Relaxed point defects in Ag3SbS4 (Pmn21)

Each is one defect in a periodic cell, named by the atoms that it adds and removes. Nearby atoms may have rearranged, and its site needn't be the most stable one. Unless it was free, the lattice is the bulk crystal's, which may come from another functional.

One interstitial Cl atom (Ag18ClS24Sb6, charge +1), loosely relaxed in HSE06:
49
Lattice="0 7.1066 -6.7604 8.0638 0 -6.7604 -8.0638 -7.1066 -6.7604" pbc="T T T"
Ag 2.2 2.415 -17.178
Sb 0.072 -1.3 -17.083
S -1.922 -2.262 -16.302
S 0.273 0.899 -16.283
Ag -1.967 -1.441 -13.981
Ag 2.076 -2.296 -13.79
Ag 5.894 4.713 -13.794
Ag -0.047 1.149 -13.73
Sb 4.021 1.252 -13.654
Sb -4.045 1.333 -13.631
S -2.113 2.438 -12.872
S 2.077 2.361 -12.919
Cl -1.397 -3.91 -12.762
S -4.045 -0.838 -12.76
S 0.118 -1.157 -12.609
S -2.129 -5.778 -12.535
Ag -5.991 -4.894 -10.413
Ag 1.989 2.259 -10.42
Sb 0.034 -1.172 -10.259
Ag 4.023 -1.004 -10.277
Ag -1.871 2.353 -10.326
Ag 6.208 2.372 -10.256
Ag 3.969 6.103 -10.282
Ag -4.085 -1.077 -10.168
Ag -1.675 -4.726 -9.573
S 1.929 4.716 -9.585
S -6.113 -2.467 -9.529
S -1.907 -2.268 -9.495
S 1.942 -2.328 -9.517
S 0.042 0.996 -9.388
S 4.079 1.354 -9.264
S -3.935 -5.781 -9.218
S -3.938 1.302 -9.236
Ag 2.17 4.919 -7.107
Ag -7.563 -6.568 -7.011
Ag 1.912 -2.377 -7.007
Ag -2.074 -2.232 -6.952
Sb 3.841 1.092 -6.969
Ag -0.021 1.182 -6.819
S -6.012 -4.721 -6.164
S 2.144 2.47 -6.152
S 3.924 -1.074 -6.103
S -4.055 -0.935 -6.065
S -2.159 2.369 -6.044
S -0.02 -1.201 -5.884
S 0.003 5.495 -5.888
Sb 0.007 -1.241 -3.546
S -1.935 -2.318 -2.787
S 0.075 0.942 -2.683

One interstitial Cl atom (Ag18ClS24Sb6, atomic moments summing to 0.7 μB), relaxed in HSE06:
49
Lattice="0 7.1066 -6.7604 8.0638 0 -6.7604 -8.0638 -7.1066 -6.7604" pbc="T T T"
Ag 2.144 2.423 -17.162
Sb 0.134 -1.187 -17.068
S 0.2 1.004 -16.254
S -1.741 -2.295 -16.198
Ag 2.125 -2.216 -13.822
Ag 6.302 4.599 -13.837
Ag -1.921 -1.97 -13.717
Ag -0.008 1.149 -13.715
Sb 4.031 1.309 -13.68
Sb -3.933 1.378 -13.679
Ag 0.169 -6.021 -13.603
S 2.093 2.444 -13.009
S -2.018 2.503 -12.919
Cl -1.715 -4.409 -12.848
S -3.94 -0.79 -12.794
S 0.178 -1.113 -12.602
S 4.26 5.393 -12.343
Ag -5.884 -4.803 -10.492
Ag 2.029 2.145 -10.536
Ag -1.856 2.481 -10.375
Sb 0.072 -1.156 -10.273
Ag 3.98 -0.683 -10.276
Ag -1.773 -4.717 -10.242
Ag -3.99 -0.972 -10.209
Ag 6.384 2.394 -10.18
Ag 3.954 5.87 -9.713
S -6.026 -2.358 -9.565
S -1.858 -2.268 -9.53
S 2.014 -2.261 -9.527
S 1.808 4.605 -9.54
S 0.028 1.021 -9.401
S -3.88 -5.821 -9.271
S -3.894 1.395 -9.253
S 4.12 1.662 -9.262
Sb 3.005 0.729 -7.368
Ag 2.269 4.967 -7.08
Ag -2.036 -2.171 -7.011
Ag 2.114 -2.153 -6.97
Ag -0.106 1.237 -6.801
S -5.839 -4.606 -6.158
S 2.037 2.583 -6.202
S -3.998 -0.869 -6.076
S -2.163 2.38 -5.984
S 0.026 -1.18 -5.858
S 0.113 5.862 -5.894
S 4.878 0.17 -5.796
Sb 0.015 -1.169 -3.513
S -1.987 -2.171 -2.782
S 0.209 0.988 -2.643

One interstitial Cl atom (Ag18ClS24Sb6, charge -1), relaxed in HSE06:
49
Lattice="0 7.1066 -6.7604 8.0638 0 -6.7604 -8.0638 -7.1066 -6.7604" pbc="T T T"
Sb 0.01 -1.395 -16.987
Ag 2.091 2.376 -16.855
S 0 0.755 -16.158
Ag 1.835 -2.363 -13.719
Ag -1.879 -2.312 -13.728
Sb -3.958 1.163 -13.702
Ag 0.122 1.412 -13.679
Ag 6.015 4.711 -13.712
Sb 4.033 1.242 -13.644
Ag 0.003 -6.1 -13.497
S -2.219 -4.779 -12.908
S -2.1 2.393 -12.93
S 2.223 2.549 -12.896
S -3.938 -1.022 -12.839
S 3.882 -0.936 -12.807
S -0.007 -0.898 -12.679
Cl 0.036 -3.766 -11.447
Ag -6.079 -4.991 -10.378
Ag 6.148 2.138 -10.356
Ag -1.925 2.223 -10.398
Ag 1.874 2.2 -10.416
Sb -0.014 -1.343 -10.35
Ag -4.141 -1.132 -10.278
Ag 4.095 -1.037 -10.262
Ag -2.079 -4.761 -10.221
Ag 4.061 5.866 -10.239
S -6.138 -2.552 -9.494
S -0.027 0.877 -9.457
S 1.914 4.64 -9.481
S 6.155 4.564 -9.502
S -1.945 4.673 -9.49
S -2.003 -2.231 -9.4
S 1.991 -2.201 -9.391
S -3.988 -5.982 -9.29
S 3.983 1.313 -9.283
S -3.991 1.226 -9.23
Ag -2.212 -2.259 -6.894
Ag 2.011 -2.061 -6.92
Ag 0.009 0.937 -6.939
Sb 3.974 1.215 -6.942
Ag 2.1 4.775 -6.934
S -5.819 -4.832 -6.125
S 4.094 -0.955 -6.056
S -2.067 2.276 -6.117
S 2.041 2.299 -6.143
S -0.095 -1.349 -5.785
S 0.006 5.727 -5.821
Sb -0.003 -1.322 -3.445
S 0.01 0.85 -2.58
